Relaxed surfaces of Pt5Au4 (I4/mmm)

Miller indices refer to the conventional cell with roughly a = 8.7 Å, c = 4.0 Å. A slab's termination, or an adsorbate's site, needn't be the most stable one. Unless it was free, the lattice is the bulk crystal's, which may come from another functional.

A (301) slab (16 Au and 20 Pt atoms), relaxed in r2SCAN:
36
Lattice="8.5086 0 0 4.2134 7.3921 0 0 0 21.2188" pbc="T T F"
Au 1.295 0.752 7.007
Au 6.921 0.779 7.001
Au 4.104 5.627 7.001
Au 9.724 5.65 6.979
Pt 4.08 0.799 7.195
Pt 2.715 3.149 7.195
Pt 5.503 3.198 7.226
Pt 8.36 3.204 7.195
Pt 6.924 5.676 7.195
Pt 8.456 1.584 9.44
Au 9.872 4.064 9.445
Au 11.263 6.544 9.372
Pt 5.564 6.562 9.44
Au 8.42 6.564 9.445
Pt 2.754 1.6 9.526
Pt 5.615 1.61 9.483
Pt 4.179 4.081 9.483
Au 6.999 4.067 9.472
Pt 0.054 0.032 11.693
Pt 5.703 0.022 11.736
Pt 2.843 4.944 11.736
Au 8.532 4.958 11.747
Pt 2.861 0.048 11.779
Pt 1.459 2.462 11.779
Au 4.268 2.48 11.846
Au 7.111 2.46 11.774
Au 5.659 4.96 11.774
Pt 7.238 0.833 14.024
Pt 8.607 3.348 14.024
Pt 7.171 5.82 14.024
Pt 10.028 5.827 13.993
Pt 4.308 5.875 14.024
Au 1.514 0.88 14.212
Au 4.396 0.853 14.218
Au 2.918 3.397 14.218
Au 5.806 3.374 14.239

A (301) slab with H added as an adsorbate (16 Au, 1 H and 20 Pt atoms), relaxed in r2SCAN with the first 18 atoms held:
37
Lattice="8.5086 0 0 4.2134 7.3921 0 0 0 21.2188" pbc="T T F"
Au 9.724 5.65 5.729
Au 1.295 0.752 5.757
Au 6.921 0.779 5.751
Au 4.104 5.627 5.751
Pt 4.08 0.799 5.945
Pt 2.715 3.149 5.945
Pt 8.36 3.204 5.945
Pt 6.924 5.676 5.945
Pt 5.503 3.198 5.976
Au 11.263 6.544 8.122
Pt 5.615 1.61 8.233
Pt 8.456 1.584 8.19
Pt 4.179 4.081 8.233
Au 6.999 4.067 8.222
Au 9.872 4.064 8.195
Pt 5.564 6.562 8.19
Au 8.42 6.564 8.195
Pt 2.754 1.6 8.276
Pt 0.051 0.029 10.473
Pt 2.864 0.042 10.541
Pt 5.713 0.022 10.502
Pt 1.455 2.468 10.541
Au 7.112 2.455 10.528
Pt 2.848 4.952 10.502
Au 5.655 4.963 10.528
Au 8.534 4.959 10.508
Au 4.263 2.477 10.594
Pt 7.218 0.899 12.817
Pt 8.598 3.341 12.798
Pt 4.355 5.825 12.817
Pt 7.16 5.815 12.798
Pt 9.958 5.786 12.787
Au 1.515 0.88 12.956
Au 4.38 0.856 12.971
Au 2.912 3.381 12.971
Au 5.8 3.37 13.019
H 11.384 6.614 13.572

A (301) slab with H added as an adsorbate (16 Au, 1 H and 20 Pt atoms), relaxed in r2SCAN with the first 18 atoms held:
37
Lattice="8.5086 0 0 4.2134 7.3921 0 0 0 21.2188" pbc="T T F"
Au 9.724 5.65 5.729
Au 1.295 0.752 5.757
Au 6.921 0.779 5.751
Au 4.104 5.627 5.751
Pt 4.08 0.799 5.945
Pt 2.715 3.149 5.945
Pt 8.36 3.204 5.945
Pt 6.924 5.676 5.945
Pt 5.503 3.198 5.976
Au 11.263 6.544 8.122
Pt 5.615 1.61 8.233
Pt 8.456 1.584 8.19
Pt 4.179 4.081 8.233
Au 6.999 4.067 8.222
Au 9.872 4.064 8.195
Pt 5.564 6.562 8.19
Au 8.42 6.564 8.195
Pt 2.754 1.6 8.276
Pt 0.053 0.013 10.468
Pt 2.865 0.028 10.544
Pt 5.713 0.008 10.494
Au 7.113 2.447 10.534
Pt 1.46 2.453 10.544
Pt 2.864 4.942 10.507
Au 8.541 4.942 10.505
Au 5.657 4.96 10.541
Au 4.265 2.468 10.601
Pt 7.229 0.792 12.785
Pt 8.617 3.297 12.791
Pt 7.194 5.764 12.799
Pt 10.02 5.772 12.764
Pt 4.316 5.77 12.889
Au 1.517 0.824 12.952
Au 4.403 0.802 12.971
Au 2.91 3.338 12.995
Au 5.816 3.31 13.02
H 4.411 5.846 14.424

A (301) slab with S added as an adsorbate (16 Au, 20 Pt and 1 S atoms), relaxed in r2SCAN with the first 18 atoms held:
37
Lattice="8.5086 0 0 4.2134 7.3921 0 0 0 21.2188" pbc="T T F"
Au 9.724 5.65 5.729
Au 1.295 0.752 5.757
Au 6.921 0.779 5.751
Au 4.104 5.627 5.751
Pt 4.08 0.799 5.945
Pt 2.715 3.149 5.945
Pt 8.36 3.204 5.945
Pt 6.924 5.676 5.945
Pt 5.503 3.198 5.976
Au 11.263 6.544 8.122
Pt 5.615 1.61 8.233
Pt 8.456 1.584 8.19
Pt 4.179 4.081 8.233
Au 6.999 4.067 8.222
Au 9.872 4.064 8.195
Pt 5.564 6.562 8.19
Au 8.42 6.564 8.195
Pt 2.754 1.6 8.276
Pt 0.028 0.016 10.464
Pt 2.843 0.028 10.538
Pt 5.709 0.015 10.498
Au 7.101 2.437 10.544
Pt 1.432 2.456 10.538
Pt 2.84 4.952 10.498
Au 5.634 4.962 10.544
Au 8.533 4.958 10.523
Au 4.256 2.472 10.588
Pt 8.536 3.333 12.816
Pt 7.123 5.765 12.816
Au 1.474 0.856 12.923
Pt 7.146 0.926 12.857
Au 2.852 3.319 12.95
Pt 4.343 5.749 12.858
Pt 9.87 5.735 12.857
Au 4.296 0.834 12.95
Au 5.741 3.335 13.05
S 11.365 6.604 14.299

A (301) slab with S added as an adsorbate (16 Au, 20 Pt and 1 S atoms), relaxed in r2SCAN with the first 18 atoms held:
37
Lattice="8.5086 0 0 4.2134 7.3921 0 0 0 21.2188" pbc="T T F"
Au 9.724 5.65 5.729
Au 1.295 0.752 5.757
Au 6.921 0.779 5.751
Au 4.104 5.627 5.751
Pt 4.08 0.799 5.945
Pt 2.715 3.149 5.945
Pt 8.36 3.204 5.945
Pt 6.924 5.676 5.945
Pt 5.503 3.198 5.976
Au 11.263 6.544 8.122
Pt 5.615 1.61 8.233
Pt 8.456 1.584 8.19
Pt 4.179 4.081 8.233
Au 6.999 4.067 8.222
Au 9.872 4.064 8.195
Pt 5.564 6.562 8.19
Au 8.42 6.564 8.195
Pt 2.754 1.6 8.276
Pt 0.031 0.018 10.445
Au 7.102 2.458 10.524
Au 5.653 4.953 10.524
Pt 11.327 4.951 10.507
Pt 9.91 7.389 10.507
Pt 2.833 0.016 10.554
Pt 1.417 2.454 10.554
Au 4.235 2.461 10.565
Au 8.521 4.951 10.57
Pt 7.179 0.828 12.762
Pt 4.274 5.827 12.762
Au 1.467 0.852 12.941
Pt 8.554 3.203 12.909
Pt 7.019 5.845 12.909
Pt 10.068 5.85 12.9
Au 4.354 0.86 12.955
Au 5.722 3.325 13.007
Au 2.903 3.357 12.955
S 8.543 4.964 14.307
